Relaxed structures: amorphous W40Ni25P25B10

A learned potential made each cell by melting and quenching, and DFT then relaxed it at 0 K.

A cell of the glass, with its volume free (B10Ni24P24W39), relaxed in r2SCAN:
97
Lattice="10.8408 0 0 0 10.8408 0 0 0 10.8408" pbc="T T T"
W 3.525 6.958 0.058
Ni 0.771 1.802 0.2
W 8.842 6.075 0.208
Ni 5.046 10.435 0.176
W 7.899 0.068 0.563
Ni 0.046 4.591 0.723
P 4.513 4.847 0.795
W 0.838 7.155 0.779
B 9.647 1.457 0.851
W 3.605 1.811 0.886
P 6.05 1.64 0.979
W 2.689 9.426 1.243
Ni 6.706 4.806 1.407
P 1.726 3.207 1.499
P 5.043 8.64 1.504
Ni 9.672 8.403 1.705
W 7.18 7.614 1.764
P 8.771 4.176 1.989
B 0.574 9.422 1.967
Ni 10.534 2.753 2.331
P 3.083 7.158 2.439
B 8.115 9.684 2.464
W 9.944 0.184 2.588
W 7.828 2.006 2.637
W 1.685 5.292 2.593
W 6.053 10.562 2.679
P 3.42 0.378 2.822
W 10.031 5.967 2.933
Ni 5.239 2.208 3.007
Ni 4.471 4.617 3.076
P 6.23 5.97 3.191
W 2.625 2.491 3.582
Ni 1.43 10.603 3.554
W 1.079 8.054 3.744
B 0.484 1.691 3.831
P 9.011 8.237 3.808
W 3.868 8.927 3.808
W 6.893 3.922 4.225
B 6.424 1.479 4.523
Ni 9.46 2.433 4.574
W 8.134 10.58 4.586
B 4.543 3.236 4.657
Ni 0.788 3.713 4.677
P 2.709 4.992 4.716
B 10.3 0.678 4.791
Ni 7.35 6.933 4.85
P 5.842 9.872 4.96
W 4.178 0.928 5.138
P 5.182 7.384 5.106
P 9.936 4.86 5.291
Ni 9.815 7.011 5.435
W 10.577 9.549 5.546
B 7.74 1.934 5.644
Ni 4.774 5.146 5.607
Ni 2.366 9.709 5.595
W 1.349 1.224 5.864
Ni 2.979 3.293 6.223
Ni 8.418 3.741 6.329
W 3.059 7.006 6.264
P 6.924 5.32 6.401
W 5.717 2.872 6.543
P 0.763 7.477 6.512
P 8.334 9.18 6.578
Ni 9.424 1.012 6.683
W 4.546 9.099 6.816
W 6.524 0.352 6.869
W 10.813 3.229 7.049
W 3.466 0.658 7.607
P 1.892 4.561 7.797
W 10.05 5.86 7.766
W 7.852 7.191 7.829
W 1.538 9.411 7.881
Ni 7.821 2.281 8.044
P 10.213 10.241 8.042
Ni 4.021 5.078 8.086
Ni 0.836 1.027 8.38
P 4.631 7.154 8.419
Ni 7.757 4.766 8.487
P 5.828 3.888 8.835
W 1.792 6.756 8.779
W 8.054 10.015 8.912
P 5.506 10.112 8.856
P 0.695 3.029 9.266
Ni 3.701 8.951 9.323
W 5.802 1.596 9.411
P 3.522 2.38 9.373
W 9.458 1.48 9.507
Ni 9.734 4.093 9.476
W 10.172 8.034 9.547
B 0.076 5.81 9.926
W 6.117 6 10.024
W 2.528 0.174 10.074
B 1.769 8.671 10.074
P 7.611 8.042 10.207
W 2.437 4.42 10.331
W 7.8 3.017 10.727
W 0.073 10.193 10.775

A cell of the glass, with its volume free (B10Ni26P26W41), relaxed in r2SCAN:
103
Lattice="11.1506 0 0 0 11.1506 0 0 0 11.1506" pbc="T T T"
Ni 7.65 3.85 0.054
B 4.246 7.896 0.051
W 3.971 10.345 0.084
Ni 10.371 3.86 0.437
Ni 10.113 6.412 0.442
P 7.917 1.808 0.834
Ni 3.176 3.4 0.838
P 1.268 4.447 1.008
P 0.5 10.061 0.957
P 8.424 9.527 1.104
Ni 4.302 6.102 1.312
Ni 1.12 6.597 1.434
P 8.819 5.008 1.49
W 6.479 11.076 1.584
W 7.857 7.24 1.819
W 5.057 8.551 2.105
Ni 2.352 9.562 2.22
Ni 6.289 2.551 2.309
P 2.821 7.424 2.336
W 10.413 8.113 2.268
P 4.125 10.852 2.382
Ni 8.847 2.851 2.458
P 4.114 2.936 2.706
Ni 2.794 4.859 2.815
P 5.855 6.056 2.779
W 10.892 4.769 2.881
Ni 0.029 10.445 3.02
P 9.782 0.881 3.279
Ni 7.659 4.971 3.356
W 8.655 9.597 3.526
B 6.285 10.101 3.58
P 0.516 2.767 3.999
Ni 4.114 6.792 3.985
W 7.545 1.035 4.074
W 4.887 1.12 4.11
B 7.023 3.159 4.07
W 1.116 6.661 4.096
B 1.568 4.465 4.242
W 6.624 7.885 4.223
W 9.429 6.701 4.317
P 1.772 10.14 4.271
W 5.148 4.31 4.447
Ni 2.783 2.848 4.536
W 4.198 9.484 4.575
Ni 9.652 2.424 4.966
P 8.854 4.478 5.17
P 2.788 0.657 5.288
W 0.059 8.842 5.427
Ni 9.598 10.946 5.418
P 2.578 7.952 5.535
Ni 7.081 5.868 5.7
W 0.056 4.512 5.835
W 2.989 5.334 5.833
W 6.851 10.223 5.789
B 5.996 1.244 6.059
B 11.043 6.72 6.168
W 8.51 8.232 6.228
W 7.106 3.225 6.348
W 4.989 7.606 6.411
P 8.373 1.13 6.547
B 5.432 4.92 6.678
P 0.231 10.873 6.738
W 4.354 2.712 6.772
W 4.531 10.793 6.878
P 1.953 3.34 7.007
W 9.224 5.81 7.276
W 2.143 0.962 7.536
W 2.18 7.721 7.843
Ni 10.71 7.814 7.894
P 10.25 3.577 7.983
W 9.262 10.255 7.964
W 6.702 6.423 8.098
W 1.035 5.406 8.185
W 6.578 0.947 8.251
W 3.934 5.484 8.319
W 6.694 9.349 8.32
Ni 9.054 1.741 8.587
Ni 0.706 9.827 8.64
Ni 8.263 4.067 8.74
W 5.816 3.613 8.756
P 8.643 7.885 8.752
P 2.88 10.158 8.85
W 4.411 8.247 9.028
Ni 4.158 0.894 9.13
Ni 0.281 1.857 9.057
W 2.755 3.173 9.304
B 7.062 5.155 9.841
P 10.35 0.224 9.905
B 7.561 2.293 9.892
P 0.475 3.798 9.874
P 0.379 6.931 9.944
B 5.788 10.792 10.029
W 8.011 0.011 10.403
Ni 5.522 6.298 10.409
Ni 8.05 6.645 10.436
Ni 1.387 0.13 10.49
W 10.108 8.864 10.531
W 2.72 6.104 10.589
P 4.622 4.35 10.754
W 1.931 8.646 10.757
W 5.556 1.877 10.938
W 6.417 8.715 10.972
P 3.03 1.457 11.066

A cell of the glass, with its volume free (B10Ni24P24W39), relaxed in r2SCAN:
97
Lattice="10.8394 0 0 0 10.8394 0 0 0 10.8394" pbc="T T T"
Ni 0.832 3.866 0.099
W 9.811 9.282 0.13
W 0.701 7.034 0.291
P 7.785 10.728 0.251
W 5.187 7.6 0.409
P 3.733 9.545 0.464
W 7.411 5.855 0.869
W 4.935 3.171 1.064
Ni 5.695 10.232 1.15
P 10.189 2.681 1.23
W 1.463 9.751 1.214
Ni 3.194 0.968 1.288
P 9.308 7.117 1.402
W 7.814 3.202 1.459
P 4.955 5.556 1.529
Ni 9.953 4.925 1.745
P 1.472 5.323 1.786
W 9.872 0.302 1.917
B 5.169 1.123 1.877
Ni 7.483 0.867 2.112
W 7.573 8.815 2.085
Ni 2.449 3.429 2.154
P 1.485 7.623 2.544
Ni 3.507 8.463 2.55
B 5.912 2.227 2.903
B 0.483 3.671 2.905
B 5.479 9.063 2.884
W 10.27 8.671 3.096
W 1.05 1.452 3.179
W 6.411 4.405 3.244
P 2.612 10.448 3.318
W 5.576 6.96 3.368
Ni 9.424 2.464 3.453
Ni 3.797 1.383 3.64
P 4.076 3.533 3.576
W 8.344 6.399 3.637
B 8.401 10.39 3.591
B 7.408 2.416 3.782
W 6.045 0.162 3.924
P 10.022 4.751 4.065
P 3.365 7.013 4.522
Ni 1.142 6.872 4.66
W 10.415 10.728 4.707
W 7.158 8.783 4.792
Ni 1.099 4.118 4.892
W 4.232 9.326 4.868
Ni 4.481 5.024 5.079
B 6.603 5.658 5.116
P 9.369 7.788 5.248
B 0.377 8.642 5.234
W 5.589 2.488 5.322
Ni 2.283 0.504 5.427
W 7.988 0.938 5.52
P 10.097 2.134 5.5
W 8.147 3.839 5.478
B 4.4 0.63 5.58
W 5.313 7.213 6.174
P 1.865 2.53 6.316
P 1.486 5.578 6.502
Ni 7.903 6.423 6.46
Ni 8.587 9.483 6.735
P 0.938 10.038 6.651
P 3.927 3.482 6.82
Ni 6.07 4.575 6.922
W 2.495 7.919 6.874
W 6.04 10.604 6.903
Ni 9.937 0.673 7.244
W 10.665 7.601 7.228
W 10.567 3.377 7.385
W 3.47 10.22 7.456
P 6.947 8.211 7.564
W 3.663 5.703 7.741
W 7.376 2.361 7.833
P 9.284 5.412 7.814
Ni 1.497 1.01 7.983
Ni 4.905 8.034 8.474
P 5.164 1.185 8.63
W 2.141 3.454 8.668
P 9.331 8.912 8.683
W 0.833 5.708 8.794
Ni 8.102 0.072 8.944
P 9.578 1.877 9.048
W 6.755 5.988 8.996
W 0.831 9.515 9.037
W 4.844 3.468 9.15
B 4.62 6.3 9.583
Ni 5.238 10.108 9.581
W 2.732 7.881 9.71
Ni 9.27 6.857 9.815
Ni 2.859 10.835 9.804
W 9.351 4.199 9.943
W 7.248 8.509 10.011
P 6.971 3.78 10.158
W 0.697 1.113 10.501
Ni 6.405 1.523 10.478
P 2.877 2.597 10.721
W 3.069 5.255 10.75

A cell of the glass, with its volume free (B10Ni26P26W41), relaxed in r2SCAN:
103
Lattice="11.0914 0 0 0 11.0914 0 0 0 11.0914" pbc="T T T"
P 9.921 10.84 0.061
W 0.386 6.809 0.182
W 0.624 1.356 0.368
W 7.878 3.899 0.53
W 2.93 7.894 0.48
Ni 4.24 3.455 0.776
W 8.933 6.823 1.107
W 2.873 10.51 1.215
P 3.604 5.487 1.41
P 2.83 1.948 1.524
P 9.842 2.444 1.514
W 0.138 9.23 1.455
Ni 5.592 10.784 1.644
Ni 5.068 7.037 1.697
W 7.843 1.218 1.817
W 8.243 9.535 1.771
P 6.095 2.828 1.858
P 0.732 5.034 1.855
B 4.501 8.978 1.884
B 1.229 0.559 2.408
P 6.94 6.258 2.446
Ni 1.031 2.901 2.462
Ni 9.831 4.413 2.479
Ni 10.247 0.351 2.649
P 1.976 8.242 2.666
W 5.186 4.647 3.053
W 11.063 6.884 3.129
Ni 2.443 5.069 3.299
W 6.201 8.742 3.286
P 10.035 9.201 3.553
W 3.25 0.837 3.665
Ni 6.064 1.635 3.68
Ni 3.472 9.286 3.837
W 8.393 7.497 3.957
Ni 4.246 6.871 4.1
W 7.955 10.876 4.276
Ni 0.784 1.268 4.392
P 2.154 3.027 4.385
P 9.295 5.316 4.351
P 5.386 10.754 4.414
P 9.59 1.558 4.487
Ni 10.443 3.489 4.849
P 4.547 2.503 4.957
P 1.575 6.199 4.964
Ni 1.039 8.48 5.009
P 1.883 10.525 5.109
P 5.773 5.466 5.166
W 3.527 4.637 5.636
Ni 6.174 7.526 5.588
W 10.343 10.577 5.603
P 3.955 8.179 5.772
Ni 10.691 6.081 5.983
Ni 7.879 5.664 6.059
Ni 8.492 8.622 6.182
W 6.515 1.328 6.287
Ni 6.452 9.909 6.26
Ni 1.561 2.974 6.475
W 3.932 10.62 6.478
P 7.305 3.578 6.654
P 10.597 8.241 6.74
B 8.307 10.714 6.765
P 10.607 4.032 6.946
P 0.421 1.136 6.978
W 9.141 1.922 7.123
W 2.072 7.066 7.099
W 4.334 2.39 7.378
W 1.231 9.731 7.445
P 7.147 7.22 7.521
W 5.777 5.245 7.714
W 4.987 8.39 7.904
Ni 9.291 7.06 8.031
B 3.218 0.664 8.165
W 2.849 4.448 8.244
B 3.931 6.438 8.303
B 7.78 0.568 8.366
W 9.891 10.748 8.487
W 5.537 0.05 8.614
W 8.769 4.392 8.632
W 0.274 5.645 8.642
W 7.536 9.292 8.633
Ni 1.332 0.721 8.885
W 6.805 2.581 8.917
W 0.552 3.036 8.935
P 1.293 8.173 9.341
W 3.227 9.891 9.466
P 4.587 3.345 9.648
Ni 2.389 6.401 9.681
B 4.091 7.609 9.702
Ni 7.598 6.817 9.769
P 6.576 4.954 10.043
B 9.609 6.225 9.984
W 9.195 1.899 10.055
Ni 4.48 5.498 10.237
W 9.702 8.574 10.169
W 3.216 1.497 10.255
Ni 0.804 10.061 10.275
W 7.501 10.945 10.627
B 7.651 8.519 10.902
W 5.504 8.923 10.868
B 4.795 11.02 10.853
W 1.968 4.199 10.964
W 10.377 4.304 11.015
Ni 5.789 1.677 11.088

A cell of the glass, with its volume free (B10Ni24P24W39), relaxed in r2SCAN:
97
Lattice="10.8076 0 0 0 10.8076 0 0 0 10.8076" pbc="T T T"
W 9.103 9.767 0.006
W 1.694 4.123 0.098
P 5.771 5.907 0.14
P 0.658 9.1 0.185
P 6.757 10.145 0.259
Ni 1.147 6.817 0.357
W 8.03 5.146 0.65
W 4.986 8.534 0.761
W 2.232 1.568 0.857
W 10.305 2.682 1.085
B 7.946 2.929 1.228
W 3.596 5.872 1.356
Ni 5.943 2.434 1.495
Ni 2.46 8.545 1.464
P 3.801 3.353 1.598
P 3.665 10.431 1.588
Ni 10.765 10.803 1.614
W 10.561 5.337 1.881
P 8.759 7.215 2.009
Ni 7.418 9.021 2.016
Ni 10.776 8.281 2.12
B 8.909 3.933 2.305
Ni 8.392 1.285 2.43
W 6.23 6.736 2.407
B 9.083 10.049 2.516
B 0.774 1.539 2.659
B 3.988 7.598 2.766
W 1.839 3.711 2.993
W 1.821 6.754 3.168
P 6.24 1.042 3.264
W 1.978 10.392 3.341
W 3.976 1.502 3.364
Ni 4.639 4.068 3.421
W 7.201 3.404 3.502
W 5.004 9.441 3.547
W 8.537 5.599 3.836
W 10.022 2.921 3.905
Ni 9.183 8.451 3.955
W 10.186 0.266 4.14
P 0.206 5.226 4.254
P 0.621 8.648 4.308
P 5.981 5.491 4.351
P 7.048 8.098 4.394
W 7.609 10.457 4.417
P 3.23 5.366 4.547
P 1.61 1.776 4.565
W 3.084 8.067 5.082
W 5.941 2.222 5.496
B 8.297 2.993 5.499
W 3.548 0.162 5.621
W 3.321 3.195 5.655
Ni 1.556 5.698 6.008
Ni 0.985 0.31 6.097
Ni 8.298 7.115 6.1
W 9.79 4.607 6.208
W 5.541 8.661 6.152
Ni 10.37 8.955 6.243
W 7.078 4.727 6.307
P 9.14 0.047 6.414
Ni 10.099 2.032 6.431
W 4.501 5.959 6.553
Ni 7.047 0.249 6.823
P 2.041 9.405 6.824
B 5.086 3.771 6.939
P 10.395 6.879 6.907
P 1.065 3.501 7.016
B 5.159 10.603 6.984
Ni 7.787 2.594 7.489
Ni 2.417 1.751 7.647
P 6.66 7.032 7.687
W 2.548 7.214 7.921
W 5.095 1.781 8.009
Ni 8.342 9.252 7.974
W 3.21 4.266 8.231
Ni 3.598 10.517 8.299
W 10.428 10.773 8.396
W 8.566 5.544 8.504
W 0.628 5.376 8.57
W 6.121 4.498 8.842
W 5.984 9.508 8.809
W 10.321 8.057 9.026
Ni 4.969 6.885 9.111
Ni 1.692 9.298 9.072
Ni 7.515 0.743 9.244
W 0.416 2.5 9.211
P 1.892 0.566 9.51
P 3.77 8.695 9.533
B 2.692 2.479 9.555
Ni 8.468 3.131 9.897
P 2.788 6.012 9.924
P 6.4 2.469 10.084
B 10.142 4.302 10.138
W 7.508 7.685 10.141
P 9.442 1.182 10.229
Ni 4.288 3.2 10.378
P 9.932 6.27 10.449
W 4.865 0.612 10.481

A cell of the glass, with its volume free (B10Ni26P26W41), relaxed in r2SCAN:
103
Lattice="11.0213 0 0 0 11.0213 0 0 0 11.0213" pbc="T T T"
Ni 1.17 0.107 0.142
W 7.33 4.102 0.095
W 7.952 1.194 0.409
P 9.495 8.271 0.445
B 0.779 4.969 0.542
Ni 2.658 7.504 0.583
W 1.747 2.672 0.838
W 9.53 5.729 0.903
B 7.193 6.222 0.873
W 5.133 10.513 0.869
P 10.561 1.27 1.025
P 4.586 8.177 1.279
Ni 0.333 7.98 1.615
W 4.21 2.211 1.829
P 5.246 4.577 1.757
W 2.798 5.064 1.814
W 2.508 9.69 1.871
B 0.761 6.062 2.019
W 9.835 10.203 2.034
P 7.408 10.347 1.971
Ni 8.713 3.137 2.053
W 7.833 7.902 2.226
P 6.693 2.287 2.465
W 0.095 4 2.505
W 1.389 0.804 2.736
W 7.359 5.252 2.888
P 4.132 0.108 2.98
W 5.274 6.832 3.11
P 2.26 3.152 3.344
W 2.245 7.419 3.348
B 4.074 8.652 3.427
Ni 8.224 0.862 3.478
W 10.124 6.426 3.53
B 9.327 8.471 3.768
W 6.007 9.644 3.788
P 9.62 2.921 4.041
W 4.655 3.864 4.035
P 10.498 0.629 4.13
Ni 5.605 1.266 4.121
W 0.411 9.133 4.16
Ni 1.581 5.124 4.356
Ni 3.168 1.611 4.565
W 7.305 3.148 4.621
P 3.671 5.87 4.637
Ni 0.687 2.446 4.753
W 2.966 9.978 4.81
B 0.688 6.907 4.954
P 8.552 5.302 5.094
W 7.494 7.56 5.061
W 9.032 10.134 5.21
Ni 10.517 4.444 5.447
W 4.506 7.953 5.589
Ni 10.043 7.678 5.911
W 6.231 5.288 6.006
P 6.892 9.815 6.02
W 0.927 0.164 6.102
W 9.482 1.927 6.228
Ni 2.502 3.508 6.15
W 4.904 2.481 6.293
Ni 5.098 10.894 6.25
B 3.219 0.81 6.395
W 1.643 8.054 6.517
P 1.266 5.375 6.641
B 10.748 9.388 6.578
Ni 3.511 5.794 6.761
P 7.269 2.798 6.935
Ni 7.328 0.602 7.322
W 9.286 5.757 7.531
P 7.189 6.946 7.601
Ni 5.958 8.674 7.554
Ni 9.583 10.698 7.612
W 3.318 9.861 7.753
B 4.171 0.978 7.886
W 10.946 3.68 7.897
P 4.508 4.22 7.923
Ni 2.138 1.398 8.003
P 3.9 7.513 7.971
P 10.967 1.278 8.128
P 10.754 7.626 8.215
Ni 2.425 4.684 8.574
W 6.814 4.699 8.615
W 0.841 9.955 8.691
Ni 5.542 2.316 8.756
W 8.541 2.642 8.899
Ni 1.978 7.594 9.192
W 5.6 10.799 9.278
P 8.078 10.868 9.294
Ni 9.464 9.056 9.418
P 1.642 2.926 9.495
B 9.093 4.881 9.594
Ni 0.084 5.646 9.678
W 7.962 6.952 9.942
W 5.021 8.361 9.916
Ni 10.062 0.561 9.966
W 3.411 1.206 10.181
Ni 3.082 9.824 10.357
P 2.374 5.683 10.494
P 5.734 6.097 10.456
W 4.392 4.018 10.557
W 10.282 3.286 10.78
P 5.708 1.874 10.931
P 1.141 8.945 10.886
Ni 7.408 9.424 10.858
